Relaxed point defects in Li2Ga4Mg5Te12 (P1)

Each is one defect in a periodic cell, named by the atoms that it adds and removes. Nearby atoms may have rearranged, and its site needn't be the most stable one. Unless it was free, the lattice is the bulk crystal's, which may come from another functional.

One Te vacancy (Ga12Li6Mg15Te35, charge +2), relaxed in r2SCAN:
68
Lattice="-6.0047 5.3809 8.3253 7.1695 9.3527 0.1563 -10.1099 13.1235 -8.1871" pbc="T T T"
Te -7.912 16.625 -6.775
Te -2.105 18.842 -6.212
Te -5.719 20.835 -5.866
Te -7.31 12.809 -5.475
Mg -3.201 16.504 -5.191
Mg -6.831 18.481 -4.944
Te -10.847 15.066 -4.482
Te -0.888 15.128 -4.42
Ga -8.083 10.551 -4.326
Mg -1.386 12.505 -4.13
Mg -7.406 15.138 -4.049
Mg -4.91 22.067 -3.508
Te -5.246 16.816 -3.399
Te -6.064 9.29 -3.105
Te -9.072 18.577 -3.077
Te 0.317 11.227 -2.378
Te -2.802 20.498 -2.391
Ga -10.103 16.208 -2.267
Ga 0.103 16.249 -2.326
Te -6.926 22.2 -1.657
Li -0.775 8.861 -1.537
Li -13.998 18.166 -1.495
Li -3.948 18.186 -1.495
Te -8.038 14.884 -1.264
Te 2.087 15.051 -1.035
Li 4.978 10.737 -0.892
Li -8.178 19.974 -0.939
Te 1.286 7.478 -0.506
Ga -9.1 12.591 -0.494
Te -11.976 16.667 -0.514
Te -1.756 16.917 -0.444
Ga 1.084 12.735 -0.301
Ga -12.037 21.859 -0.283
Li -5.686 8.86 -0.231
Mg 0.086 5.058 0.39
Mg -5.904 23.518 0.529
Te -7.066 11.227 0.721
Te 2.995 11.294 0.87
Mg -2.667 14.696 0.887
Te -10.132 20.383 0.893
Te -11.005 12.54 1.272
Te -0.925 12.675 1.343
Ga 2.17 8.835 1.637
Ga -11.029 17.977 1.606
Ga -0.916 18.287 1.798
Te -2.104 5.892 1.908
Te -5.075 15.167 2.088
Te -5.969 7.596 2.374
Te -8.959 16.637 2.378
Mg -2.984 3.435 2.898
Mg -6.015 12.657 3.026
Te 0.021 9.222 3.101
Mg -10.032 14.203 3.265
Mg 0.246 14.368 3.288
Te -3.03 18.523 3.315
Te -3.763 11.21 3.8
Ga -0.878 6.892 3.971
Ga -3.749 16.111 4.152
Mg -4.951 8.887 4.679
Te -8.082 13.032 4.812
Te 2.1 13.093 4.837
Te -1.827 14.677 5.248
Mg 1.158 10.525 5.332
Mg -8.937 10.466 5.352
Te -2.801 7.374 5.799
Ga -2.869 12.292 5.98
Te -6.936 9.012 6.58
Te -0.88 11.053 7.229

One Te vacancy (Ga12Li6Mg15Te35, charge -2), relaxed in r2SCAN:
68
Lattice="-6.0047 5.3809 8.3253 7.1695 9.3527 0.1563 -10.1099 13.1235 -8.1871" pbc="T T T"
Te -8.023 16.507 -6.941
Te -1.822 19.087 -6.387
Te -5.982 20.501 -5.717
Mg -2.983 16.674 -5.414
Te -7.146 13.103 -5.021
Mg -7.165 18.105 -4.823
Te -10.928 14.872 -4.727
Ga -8.046 10.789 -4.36
Te -0.854 15.099 -4.438
Mg -2.138 12.754 -3.696
Mg -4.995 21.996 -3.585
Te -5.036 16.916 -3.515
Te -6.129 9.257 -3.185
Mg -6.011 14.379 -2.855
Te -9.3 18.293 -2.933
Te 0.173 11.32 -2.491
Te -2.821 20.508 -2.368
Ga 0.078 16.23 -2.311
Ga -10.732 15.754 -2.148
Li -0.759 8.908 -1.708
Te -3.942 12.935 -1.616
Te -6.881 22.332 -1.593
Li -3.776 18.14 -1.534
Li -12.804 17.714 -1.402
Li -5.313 10.724 -1.075
Te -8.193 14.926 -1.149
Li -8.405 20.145 -1.111
Te 2.07 14.967 -1.037
Li 4.986 10.686 -0.864
Te 1.199 7.483 -0.545
Ga -9.119 12.623 -0.452
Te -1.745 16.756 -0.399
Ga 1.044 12.635 -0.337
Ga -12.015 21.887 -0.27
Mg -12.681 14.761 0.013
Mg 0.065 5.014 0.344
Mg -2.839 14.297 0.507
Te -7.193 11.159 0.809
Te 2.967 11.19 0.876
Te -10.187 20.415 0.895
Te -11.096 12.796 1.219
Ga -11.461 17.748 1.217
Te -0.793 12.709 1.502
Ga 2.106 8.74 1.656
Ga -0.819 18.071 1.745
Te -2.086 5.816 1.931
Te -5.044 15.073 2.049
Te -5.85 7.5 2.39
Te -9.085 16.872 2.382
Mg -2.993 3.326 2.922
Mg -6.062 12.641 3.02
Te 0 9.159 3.175
Mg -10.01 14.434 3.192
Te -2.98 18.484 3.206
Mg 0.337 14.388 3.447
Te -3.863 11.129 3.86
Ga -0.858 6.782 4.035
Ga -3.854 16.141 4.092
Mg -4.972 8.736 4.741
Te -8.173 13.032 4.752
Te 2.265 13.167 5.051
Mg -9.039 10.458 5.285
Mg 1.217 10.595 5.325
Te -1.918 14.7 5.255
Te -2.784 7.265 5.86
Ga -2.913 12.302 5.969
Te -7.043 9.006 6.538
Te -0.901 11.099 7.17

One Te vacancy (Ga12Li6Mg15Te35, charge -1, atomic moments summing to 0.6 μB), relaxed in r2SCAN:
68
Lattice="-6.0047 5.3809 8.3253 7.1695 9.3527 0.1563 -10.1099 13.1235 -8.1871" pbc="T T T"
Te -8.054 16.515 -6.911
Te -1.841 19.078 -6.402
Te -5.954 20.557 -5.73
Mg -2.955 16.667 -5.375
Te -7.187 13.088 -5.13
Mg -7.133 18.157 -4.856
Te -10.954 14.989 -4.497
Te -0.824 15.09 -4.461
Ga -8.014 10.733 -4.378
Mg -2.074 12.745 -3.67
Mg -4.976 22.009 -3.567
Te -5.033 16.934 -3.535
Te -6.105 9.246 -3.209
Mg -6.008 14.399 -2.939
Te -9.24 18.35 -2.922
Te 0.186 11.302 -2.485
Te -2.779 20.509 -2.406
Ga 0.083 16.214 -2.314
Ga -10.638 15.952 -1.977
Li -0.792 8.912 -1.669
Te -3.978 12.934 -1.688
Te -6.909 22.305 -1.622
Li -13.001 17.713 -1.455
Li -3.778 18.153 -1.541
Te -8.157 14.924 -1.156
Li -5.267 10.686 -1.074
Li -8.333 20.108 -1.062
Te 2.073 14.971 -1.041
Li 4.96 10.689 -0.887
Te 1.187 7.489 -0.53
Ga -9.067 12.597 -0.477
Te -1.754 16.749 -0.433
Ga 1.041 12.644 -0.334
Ga -12.095 21.885 -0.286
Mg -5.596 23.916 0.226
Mg 0.035 5.027 0.34
Mg -2.869 14.285 0.458
Te -7.167 11.137 0.787
Te 2.971 11.205 0.89
Te -10.172 20.472 0.871
Te -11.042 12.725 1.206
Ga -11.202 17.948 1.436
Te -0.825 12.697 1.469
Ga 2.099 8.761 1.658
Ga -0.827 18.053 1.725
Te -2.102 5.819 1.956
Te -5.058 15.064 2.027
Te -5.86 7.487 2.372
Te -8.981 16.819 2.363
Mg -3.04 3.352 2.952
Mg -6.046 12.627 3.01
Te -0.018 9.161 3.171
Mg -9.988 14.372 3.187
Te -2.989 18.469 3.182
Mg 0.282 14.391 3.418
Te -3.853 11.114 3.858
Ga -0.86 6.79 4.043
Ga -3.86 16.126 4.071
Mg -5.004 8.735 4.723
Te -8.151 13.016 4.753
Te 2.183 13.159 5.047
Te -1.939 14.691 5.249
Mg -9.049 10.442 5.265
Mg 1.161 10.583 5.333
Te -2.809 7.245 5.86
Ga -2.943 12.302 5.971
Te -7.055 9.007 6.539
Te -0.942 11.078 7.189

One Li vacancy (Ga12Li5Mg15Te36, charge -1), relaxed in r2SCAN:
68
Lattice="-6.0047 5.3809 8.3253 7.1695 9.3527 0.1563 -10.1099 13.1235 -8.1871" pbc="T T T"
Te -8.006 16.516 -6.917
Te -2.049 18.986 -6.225
Te -5.836 20.683 -5.785
Te -7.128 13.008 -5.184
Mg -3.035 16.564 -5.235
Mg -6.969 18.237 -5.005
Te -10.971 15.023 -4.471
Te -0.822 15.063 -4.416
Ga -8.017 10.677 -4.34
Mg -2.014 12.705 -3.6
Mg -4.99 22.028 -3.488
Te -5.105 16.914 -3.438
Te -6.095 9.235 -3.168
Te -9.073 18.521 -3.087
Mg -6.023 14.339 -2.961
Te 0.22 11.262 -2.469
Te -2.77 20.554 -2.373
Ga -10.117 16.163 -2.297
Ga 0.092 16.199 -2.278
Te -3.992 12.912 -1.698
Li -0.776 8.891 -1.616
Te -6.987 22.222 -1.618
Li -3.761 18.185 -1.53
Te -8.079 14.905 -1.095
Li -5.266 10.672 -1.016
Te 2.089 14.958 -1.038
Li -8.269 19.987 -0.957
Li 4.97 10.701 -0.934
Te -12.022 16.815 -0.587
Te 1.227 7.472 -0.526
Ga -9.126 12.597 -0.41
Te -1.754 16.764 -0.424
Ga -12.124 21.829 -0.384
Ga 1.054 12.635 -0.338
Mg 0.068 5.008 0.332
Mg -2.891 14.301 0.425
Mg -5.877 23.695 0.445
Te -7.187 11.158 0.817
Te 2.999 11.229 0.885
Te -10.169 20.444 0.896
Te -11.075 12.64 1.294
Te -0.874 12.668 1.388
Ga 2.132 8.786 1.642
Ga -11.032 17.974 1.578
Ga -0.829 18.055 1.749
Te -2.087 5.805 1.915
Te -5.061 15.072 2.019
Te -5.876 7.469 2.356
Te -8.894 16.774 2.425
Mg -3.106 3.416 3.008
Mg -6.042 12.645 3.032
Te -0.005 9.181 3.125
Mg -9.997 14.335 3.218
Te -2.989 18.454 3.208
Mg 0.252 14.328 3.338
Te -3.848 11.133 3.832
Ga -0.927 6.849 4.004
Ga -3.844 16.1 4.07
Mg -4.951 8.731 4.688
Te -8.139 13.02 4.788
Te 2.079 13.175 4.999
Te -1.922 14.674 5.219
Mg -9.019 10.433 5.275
Mg 1.154 10.608 5.291
Te -2.839 7.199 5.809
Ga -2.918 12.288 5.957
Te -7.008 9.008 6.515
Te -0.937 11.031 7.175

One Mg vacancy (Ga12Li6Mg14Te36, charge -2), relaxed in r2SCAN:
68
Lattice="-6.0047 5.3809 8.3253 7.1695 9.3527 0.1563 -10.1099 13.1235 -8.1871" pbc="T T T"
Te -8.126 16.172 -7.022
Te -2.032 19.012 -6.215
Te -5.589 20.866 -5.967
Mg -3.193 16.637 -5.177
Te -7.11 13.042 -5.102
Te -10.972 15.042 -4.41
Te -0.915 15.125 -4.411
Ga -8.018 10.709 -4.316
Mg -2.017 12.741 -3.554
Te -5.31 17.068 -3.568
Mg -5 22.014 -3.558
Te -8.922 18.478 -3.296
Te -6.103 9.245 -3.157
Mg -5.957 14.52 -2.943
Te 0.2 11.279 -2.425
Ga -10.007 16.283 -2.353
Te -2.788 20.547 -2.364
Ga 0.056 16.221 -2.283
Te -4.009 12.956 -1.673
Li -3.79 18.082 -1.707
Li -0.69 8.838 -1.62
Te -6.965 22.204 -1.622
Li -13.962 18.208 -1.471
Te -8.069 14.92 -1.074
Li -8.374 19.977 -1.138
Li -5.309 10.732 -1.041
Te 2.055 14.998 -1.046
Li 4.987 10.659 -0.796
Te 1.253 7.397 -0.462
Te -11.902 16.743 -0.481
Ga -9.145 12.622 -0.432
Te -1.787 16.79 -0.424
Ga 1.047 12.68 -0.299
Ga -12.191 21.787 -0.289
Mg 0.135 4.872 0.361
Mg -2.908 14.33 0.444
Mg -5.896 23.633 0.484
Te -7.201 11.178 0.822
Te 2.948 11.262 0.877
Te -10.13 20.44 0.873
Te -11.06 12.628 1.323
Te -0.902 12.704 1.42
Ga 2.266 8.727 1.691
Ga -11.012 18.048 1.677
Ga -0.859 18.081 1.739
Te -2.073 5.776 1.852
Te -5.064 15.086 2.066
Te -5.904 7.486 2.359
Te -8.892 16.788 2.489
Mg -3.062 3.393 2.93
Mg -6.045 12.648 3.041
Te 0.065 9.114 3.083
Mg -10.002 14.343 3.242
Te -3.013 18.458 3.221
Mg 0.162 14.396 3.361
Te -3.843 11.151 3.841
Ga -0.807 6.732 3.932
Ga -3.852 16.111 4.127
Mg -4.994 8.77 4.684
Te -8.136 13.02 4.805
Te 2.03 13.088 4.907
Mg -9.045 10.437 5.286
Mg 1.1 10.488 5.323
Te -1.941 14.676 5.301
Te -2.751 7.318 5.675
Ga -2.928 12.258 6.011
Te -7.057 8.977 6.494
Te -0.953 10.976 7.21

One Mg vacancy (Ga12Li6Mg14Te36, charge -1, atomic moments summing to 0.6 μB), relaxed in r2SCAN:
68
Lattice="-6.0047 5.3809 8.3253 7.1695 9.3527 0.1563 -10.1099 13.1235 -8.1871" pbc="T T T"
Te -7.773 16.55 -6.629
Te -2.04 18.983 -6.273
Te -5.7 20.788 -5.921
Te -7.134 12.995 -5.252
Mg -3.089 16.552 -5.321
Te -10.972 15.043 -4.512
Ga -8.021 10.673 -4.375
Te -0.868 15.11 -4.396
Te -5.377 16.983 -3.882
Mg -2.014 12.726 -3.578
Mg -4.998 22.029 -3.606
Te -8.989 18.49 -3.291
Te -6.101 9.252 -3.181
Mg -6.039 14.44 -3.072
Te 0.181 11.272 -2.419
Ga -10.025 16.238 -2.416
Te -2.775 20.568 -2.429
Ga 0.058 16.239 -2.256
Li -3.802 18.08 -1.949
Te -4.041 13.033 -1.74
Te -6.945 22.209 -1.655
Li -0.748 8.854 -1.582
Li -13.942 18.089 -1.538
Li -8.234 19.929 -1.167
Li -5.302 10.78 -1.081
Te -8.066 14.912 -1.15
Te 2.042 15.002 -0.992
Li 4.926 10.654 -0.787
Ga -9.126 12.605 -0.454
Te -11.884 16.679 -0.531
Te 1.227 7.431 -0.446
Te -1.831 16.846 -0.443
Ga 0.998 12.684 -0.299
Ga -12.05 21.818 -0.234
Mg -2.94 14.375 0.413
Mg -5.872 23.583 0.475
Mg 0.187 4.991 0.582
Te -7.184 11.189 0.81
Te -10.045 20.346 0.795
Te 2.894 11.254 0.887
Te -11.036 12.586 1.304
Te -0.962 12.719 1.401
Ga -10.974 17.965 1.624
Ga 2.201 8.739 1.724
Ga -0.89 18.118 1.753
Te -2.119 5.84 1.951
Te -5.072 15.105 2.074
Te -5.953 7.506 2.414
Te -8.867 16.73 2.47
Mg -3.094 3.394 2.903
Te -0.009 9.155 3.126
Mg -6.037 12.658 3.052
Mg -9.982 14.281 3.246
Mg 0.109 14.398 3.347
Te -2.968 18.477 3.34
Te -3.849 11.137 3.871
Ga -0.874 6.805 4.035
Ga -3.862 16.115 4.139
Mg -5.045 8.798 4.739
Te -8.126 12.969 4.833
Te 1.999 13.084 4.865
Mg 1.105 10.494 5.329
Te -1.959 14.672 5.317
Mg -8.962 10.39 5.445
Te -2.836 7.343 5.84
Ga -2.945 12.262 6.032
Te -6.932 8.957 6.745
Te -0.925 11.018 7.228

One Ga vacancy (Ga11Li6Mg15Te36, charge -3), relaxed in r2SCAN:
68
Lattice="-6.0047 5.3809 8.3253 7.1695 9.3527 0.1563 -10.1099 13.1235 -8.1871" pbc="T T T"
Te -7.918 16.492 -6.966
Te -2.052 19.007 -6.239
Te -5.916 20.596 -5.86
Te -10.979 14.894 -5.324
Mg -3.083 16.576 -5.292
Te -7.098 13.087 -5.084
Mg -7.088 18.241 -4.928
Te -0.864 15.097 -4.406
Ga -8.06 10.761 -4.347
Mg -4.923 22.209 -3.786
Mg -2.002 12.711 -3.598
Te -5.123 16.875 -3.471
Te -6.149 9.256 -3.174
Te -9.228 18.343 -3.205
Mg -6.009 14.306 -2.767
Te 0.151 11.239 -2.461
Te -2.801 20.703 -2.421
Ga 0.029 16.237 -2.262
Li -0.781 8.825 -1.669
Li -3.713 18.269 -1.708
Te -6.845 22.298 -1.746
Te -3.902 12.852 -1.649
Li -13.755 18.071 -1.533
Li -8.375 20.1 -1.371
Li -5.352 10.723 -1.039
Te 1.993 14.95 -1.008
Te -7.841 14.846 -0.837
Te 1.203 7.405 -0.546
Te -11.76 16.691 -0.534
Ga -9.089 12.706 -0.398
Te -1.827 16.802 -0.404
Ga -12.015 21.848 -0.373
Ga 0.91 12.631 -0.328
Mg 0.061 4.934 0.382
Li 5.554 10.871 0.37
Mg -5.843 23.751 0.441
Mg -2.985 14.347 0.46
Te -7.236 11.09 0.84
Te 2.85 11.252 0.811
Te -10.071 20.41 0.813
Te -11.088 12.594 1.286
Te -0.964 12.762 1.468
Ga 2.102 8.782 1.588
Ga -11.089 17.963 1.59
Te -2.134 5.916 1.805
Ga -0.856 18.045 1.793
Te -5.109 15.103 2.112
Te -5.914 7.453 2.438
Te -8.948 16.775 2.517
Mg -3.017 3.41 2.801
Te -0.034 9.224 3.047
Mg -6.129 12.639 2.994
Mg -10.049 14.308 3.206
Te -2.991 18.413 3.296
Mg 0.128 14.396 3.446
Te -3.918 11.165 3.849
Ga -0.784 6.807 3.88
Ga -3.81 16.044 4.164
Mg -5.021 8.781 4.748
Te -8.21 12.942 4.797
Te 2.127 13.123 4.836
Mg 1.196 10.546 5.226
Mg -9.048 10.352 5.391
Te -1.903 14.719 5.434
Te -2.762 7.352 5.703
Ga -2.906 12.313 5.954
Te -7.05 8.863 6.619
Te -0.873 11.047 7.105

One Ga vacancy (Ga11Li6Mg15Te36, charge -2, atomic moments summing to 0.6 μB), relaxed in r2SCAN:
68
Lattice="-6.0047 5.3809 8.3253 7.1695 9.3527 0.1563 -10.1099 13.1235 -8.1871" pbc="T T T"
Te -7.955 16.526 -6.966
Te -2.041 19.02 -6.251
Te -5.914 20.627 -5.822
Te -11.049 14.802 -5.364
Mg -3.068 16.589 -5.291
Te -7.104 13.074 -5.132
Mg -7.094 18.244 -4.929
Ga -8.037 10.745 -4.354
Te -0.866 15.093 -4.408
Mg -4.922 22.136 -3.669
Mg -2.025 12.731 -3.562
Te -5.127 16.9 -3.482
Te -6.134 9.257 -3.176
Te -9.258 18.334 -3.22
Mg -6.045 14.338 -2.824
Te 0.148 11.244 -2.459
Te -2.771 20.671 -2.402
Ga 0.033 16.237 -2.272
Li -3.748 18.26 -1.661
Te -6.87 22.282 -1.7
Li -0.802 8.84 -1.639
Te -3.969 12.893 -1.646
Li -13.69 18.041 -1.555
Li -8.386 20.059 -1.338
Li -5.311 10.685 -1.024
Te 2.004 14.961 -1.017
Te -7.967 14.87 -0.915
Te 1.22 7.451 -0.543
Te -11.685 16.644 -0.517
Ga -9.076 12.646 -0.367
Te -1.822 16.801 -0.414
Ga -12.034 21.848 -0.366
Ga 0.931 12.646 -0.341
Li 5.558 10.874 0.249
Mg 0.061 4.999 0.328
Mg -2.962 14.341 0.46
Mg -5.818 23.708 0.471
Te -7.201 11.094 0.847
Te 2.876 11.256 0.804
Te -10.085 20.419 0.821
Te -11.068 12.564 1.314
Te -0.943 12.745 1.453
Ga 2.106 8.809 1.607
Ga -11.042 17.966 1.608
Te -2.13 5.912 1.808
Ga -0.876 18.044 1.784
Te -5.103 15.078 2.099
Te -5.915 7.472 2.41
Te -8.919 16.772 2.536
Mg -3.046 3.434 2.797
Mg -6.096 12.628 3.033
Te -0.029 9.235 3.065
Mg -10.026 14.301 3.22
Te -3.018 18.425 3.271
Mg 0.136 14.405 3.421
Ga -0.804 6.829 3.882
Te -3.88 11.159 3.852
Ga -3.832 16.061 4.15
Mg -5.022 8.784 4.727
Te -8.191 12.941 4.808
Te 2.12 13.121 4.849
Mg 1.181 10.548 5.262
Mg -9.063 10.358 5.363
Te -1.909 14.735 5.4
Te -2.771 7.351 5.712
Ga -2.898 12.329 5.953
Te -7.05 8.892 6.593
Te -0.889 11.056 7.142

One interstitial Te atom (Ga12Li6Mg15Te37, charge -2), loosely relaxed in r2SCAN:
70
Lattice="-6.0047 5.3809 8.3253 7.1695 9.3527 0.1563 -10.1099 13.1235 -8.1871" pbc="T T T"
Te -9.924 13.355 -7.436
Te -7.9 16.562 -6.7
Te -2.194 18.775 -6.437
Te -5.925 20.678 -5.678
Ga -9.059 11.811 -5.61
Mg -2.937 16.527 -5.028
Te -6.657 12.493 -4.772
Mg -6.94 18.289 -4.806
Te -10.944 15.156 -4.368
Te -0.786 14.934 -4.334
Mg -2.023 12.627 -3.528
Mg -5.042 22.138 -3.478
Te -6.235 9.094 -3.325
Te -5.05 16.971 -3.294
Mg -6.024 14.443 -2.864
Te -9.073 18.586 -2.922
Te -2.767 20.723 -2.709
Te 0.222 11.194 -2.401
Ga 0.28 16.143 -2.262
Ga -10.141 16.236 -2.188
Li -0.769 8.775 -1.698
Li -3.412 18.315 -1.716
Te -4.003 12.928 -1.632
Te -6.991 22.284 -1.604
Li -5.396 10.638 -1.333
Li -14.256 18.155 -1.16
Te -8.094 14.956 -1.042
Te 2.176 14.835 -0.928
Li -8.189 20.058 -0.831
Li 5.183 10.317 -0.581
Ga -9.165 12.595 -0.602
Te 1.176 7.408 -0.457
Te -1.677 16.714 -0.428
Te -11.967 16.771 -0.362
Ga 1.076 12.561 -0.271
Ga -12.061 21.875 -0.186
Mg 0.102 4.913 0.442
Mg -2.855 14.31 0.447
Mg -5.851 23.599 0.553
Te -7.196 11.126 0.662
Te 3.003 11.152 0.925
Te -10.085 20.463 1.027
Te -11.013 12.541 1.224
Te -0.868 12.661 1.451
Ga 2.069 8.762 1.707
Ga -10.848 17.99 1.703
Ga -0.836 18.064 1.714
Te -2.059 5.834 1.99
Te -5.011 15.033 2.069
Te -5.891 7.498 2.432
Te -8.761 16.651 2.484
Mg -6.043 12.565 2.921
Mg -3.086 3.412 2.953
Te -0.052 9.198 3.207
Mg -10.048 14.228 3.305
Te -2.956 18.424 3.27
Mg 0.159 14.401 3.379
Te -3.869 11.086 3.876
Ga -0.904 6.853 4.093
Ga -3.827 16.075 4.134
Te -8.091 12.854 4.731
Mg -5.027 8.743 4.793
Te 2.06 13.143 4.915
Te -1.933 14.661 5.344
Mg -8.954 10.298 5.38
Mg 1.092 10.601 5.396
Te -2.81 7.3 5.924
Ga -2.965 12.271 5.999
Te -7.014 8.83 6.689
Te -0.968 11.092 7.264

One interstitial Te atom (Ga12Li6Mg15Te37, charge -1, atomic moments summing to 0.6 μB), loosely relaxed in r2SCAN:
70
Lattice="-6.0047 5.3809 8.3253 7.1695 9.3527 0.1563 -10.1099 13.1235 -8.1871" pbc="T T T"
Te -9.743 13.296 -7.316
Te -8.019 16.403 -6.801
Te -2.162 18.921 -6.454
Te -5.947 20.652 -5.693
Ga -8.907 11.776 -5.319
Mg -2.931 16.582 -5.114
Mg -6.989 18.2 -4.891
Te -6.509 12.508 -4.703
Te -0.795 14.98 -4.387
Te -11.084 15.151 -4.316
Mg -1.996 12.665 -3.54
Te -5.038 17.003 -3.375
Mg -5.133 22.105 -3.444
Te -6.239 9.113 -3.318
Te -9.077 18.571 -2.995
Mg -5.918 14.474 -2.793
Te -2.799 20.768 -2.65
Te 0.218 11.21 -2.392
Ga 0.255 16.156 -2.284
Ga -10.093 16.23 -2.215
Li -0.806 8.8 -1.67
Li -3.429 18.311 -1.72
Te -3.936 12.926 -1.594
Te -7.055 22.27 -1.549
Li -5.353 10.638 -1.326
Li -14.15 18.133 -1.188
Te -8.065 14.971 -1.053
Te 2.156 14.856 -0.951
Li -8.168 19.977 -0.846
Te 1.15 7.405 -0.453
Li 5.228 10.41 -0.548
Ga -9.117 12.62 -0.535
Te -1.693 16.714 -0.445
Te -11.914 16.756 -0.383
Ga 1.071 12.585 -0.271
Ga -12.106 21.775 -0.266
Mg 0.032 4.916 0.389
Mg -2.821 14.311 0.495
Mg -5.824 23.606 0.55
Te -7.175 11.125 0.663
Te 3.002 11.164 0.94
Te -10.099 20.457 0.975
Te -10.997 12.551 1.244
Te -0.839 12.659 1.487
Ga 2.059 8.773 1.688
Ga -10.787 17.973 1.675
Ga -0.851 18.059 1.696
Te -2.111 5.821 1.954
Te -4.995 15.032 2.087
Te -5.904 7.49 2.401
Te -8.709 16.654 2.477
Mg -6.041 12.575 2.929
Mg -3.186 3.449 2.988
Te -0.064 9.192 3.19
Te -2.971 18.42 3.248
Mg -10.037 14.253 3.324
Mg 0.134 14.422 3.415
Te -3.855 11.1 3.863
Ga -0.917 6.837 4.025
Ga -3.83 16.082 4.156
Mg -5.039 8.757 4.735
Te -8.088 12.868 4.737
Te 1.992 13.138 4.995
Mg -8.992 10.32 5.345
Mg 1.036 10.575 5.415
Te -1.942 14.668 5.395
Te -2.841 7.252 5.842
Ga -2.998 12.278 6
Te -7.029 8.84 6.629
Te -1.044 11.022 7.28

One interstitial Li atom (Ga12Li7Mg15Te36, charge +1), relaxed in r2SCAN:
70
Lattice="-6.0047 5.3809 8.3253 7.1695 9.3527 0.1563 -10.1099 13.1235 -8.1871" pbc="T T T"
Li -4.094 20.02 -7.269
Te -8.068 16.456 -6.916
Te -1.94 18.851 -6.134
Te -6.043 20.654 -5.56
Te -7.161 12.994 -5.164
Mg -3.036 16.447 -5.145
Mg -7.044 18.094 -4.935
Te -10.974 14.974 -4.449
Te -0.775 15.02 -4.417
Ga -7.992 10.678 -4.233
Mg -1.98 12.681 -3.572
Te -5.111 16.89 -3.403
Mg -4.959 22.017 -3.353
Te -6.073 9.218 -3.154
Te -9.097 18.495 -3.027
Mg -6.007 14.305 -2.929
Te 0.232 11.234 -2.463
Ga -10.053 16.103 -2.304
Ga 0.095 16.181 -2.271
Te -2.771 20.503 -2.32
Te -3.987 12.869 -1.708
Li -0.83 8.912 -1.584
Li -13.873 18.104 -1.611
Te -7.012 22.149 -1.542
Li -3.81 18.146 -1.437
Li 4.809 10.837 -1.051
Te -8.056 14.872 -1.066
Li -5.2 10.608 -0.986
Te 2.098 14.953 -1.031
Li -8.212 19.863 -0.849
Te 1.205 7.458 -0.539
Te -11.918 16.668 -0.475
Ga -9.082 12.552 -0.373
Ga 1.028 12.65 -0.358
Te -1.759 16.723 -0.435
Ga -12.132 21.793 -0.291
Mg 0.038 5.001 0.312
Mg -2.919 14.267 0.417
Mg -5.816 23.546 0.499
Te -7.146 11.123 0.814
Te 2.983 11.22 0.878
Te -10.179 20.415 0.923
Te -11.012 12.562 1.347
Te -0.888 12.633 1.379
Ga 2.06 8.822 1.579
Ga -11.009 17.967 1.697
Ga -0.843 18.035 1.718
Te -2.111 5.779 1.92
Te -5.096 15.088 1.98
Te -5.873 7.463 2.332
Te -8.854 16.772 2.43
Mg -3.072 3.364 2.958
Mg -6.074 12.673 3.011
Te -0.052 9.161 3.096
Mg -9.974 14.333 3.229
Te -2.997 18.441 3.174
Mg 0.177 14.372 3.27
Te -3.849 11.171 3.773
Ga -0.885 6.801 3.96
Ga -3.881 16.109 4.026
Mg -5.03 8.812 4.614
Te -8.135 13.024 4.805
Te 2.002 13.054 4.885
Mg -9.054 10.447 5.235
Te -1.945 14.683 5.185
Mg 1.167 10.456 5.282
Te -2.819 7.35 5.741
Ga -2.992 12.342 5.896
Te -7.021 9.037 6.484
Te -0.993 10.977 7.068

One interstitial Mg atom (Ga12Li6Mg16Te36, charge +2), loosely relaxed in r2SCAN:
70
Lattice="-6.0047 5.3809 8.3253 7.1695 9.3527 0.1563 -10.1099 13.1235 -8.1871" pbc="T T T"
Te -8.008 16.52 -6.955
Te -2.047 19.048 -6.259
Te -5.805 20.719 -5.851
Te -7.145 13.062 -5.232
Mg -3.016 16.644 -5.203
Mg -6.936 18.276 -5.09
Te -10.95 15.071 -4.56
Ga -7.987 10.698 -4.37
Te -0.793 15.131 -4.444
Mg -4.98 22.067 -3.566
Mg -1.882 12.824 -3.468
Te -5.114 16.984 -3.437
Te -9.058 18.597 -3.16
Te -6.111 9.284 -3.12
Mg -5.864 14.37 -3.093
Ga -10.134 16.294 -2.463
Te 0.229 11.262 -2.43
Te -2.765 20.591 -2.445
Ga 0.104 16.236 -2.27
Te -3.987 12.911 -1.71
Te -6.952 22.279 -1.684
Li -0.822 8.904 -1.538
Li -13.977 18.166 -1.538
Li -3.763 18.262 -1.544
Te -8.104 14.831 -1.312
Li -8.342 20.139 -1.083
Te 2.097 15.002 -1.037
Li -5.149 10.62 -0.94
Li 4.982 10.708 -0.948
Te 1.238 7.484 -0.565
Te -11.905 16.709 -0.539
Te -1.775 16.809 -0.456
Ga -9.131 12.496 -0.429
Ga -12.104 21.923 -0.372
Ga 1.098 12.677 -0.322
Mg 0.062 5.031 0.277
Mg -2.772 14.314 0.302
Mg -5.913 23.599 0.478
Te -7.165 11.164 0.792
Te 3.025 11.24 0.839
Te -10.125 20.506 0.878
Mg -7.212 15.824 1.049
Te -11.06 12.597 1.275
Te -0.857 12.675 1.371
Ga -11.076 18.13 1.524
Ga 2.151 8.801 1.587
Ga -0.846 18.066 1.73
Te -2.112 5.861 1.839
Te -4.902 14.906 2.096
Te -5.859 7.531 2.292
Te -9.093 16.787 2.689
Mg -3.084 3.449 2.876
Te -0.001 9.219 3.041
Mg -6.042 12.475 3.101
Te -3.023 18.489 3.171
Mg -10.102 14.179 3.321
Mg 0.199 14.44 3.256
Te -3.754 11.117 3.79
Ga -0.904 6.893 3.879
Ga -3.812 16.202 4.177
Mg -4.992 8.791 4.637
Te -8.112 13.032 4.799
Te 2.033 13.138 4.839
Te -1.909 14.702 5.194
Mg -9.034 10.442 5.271
Mg 1.116 10.564 5.26
Te -2.78 7.349 5.738
Ga -2.915 12.309 5.935
Te -7.013 9.007 6.478
Te -0.904 11.093 7.167
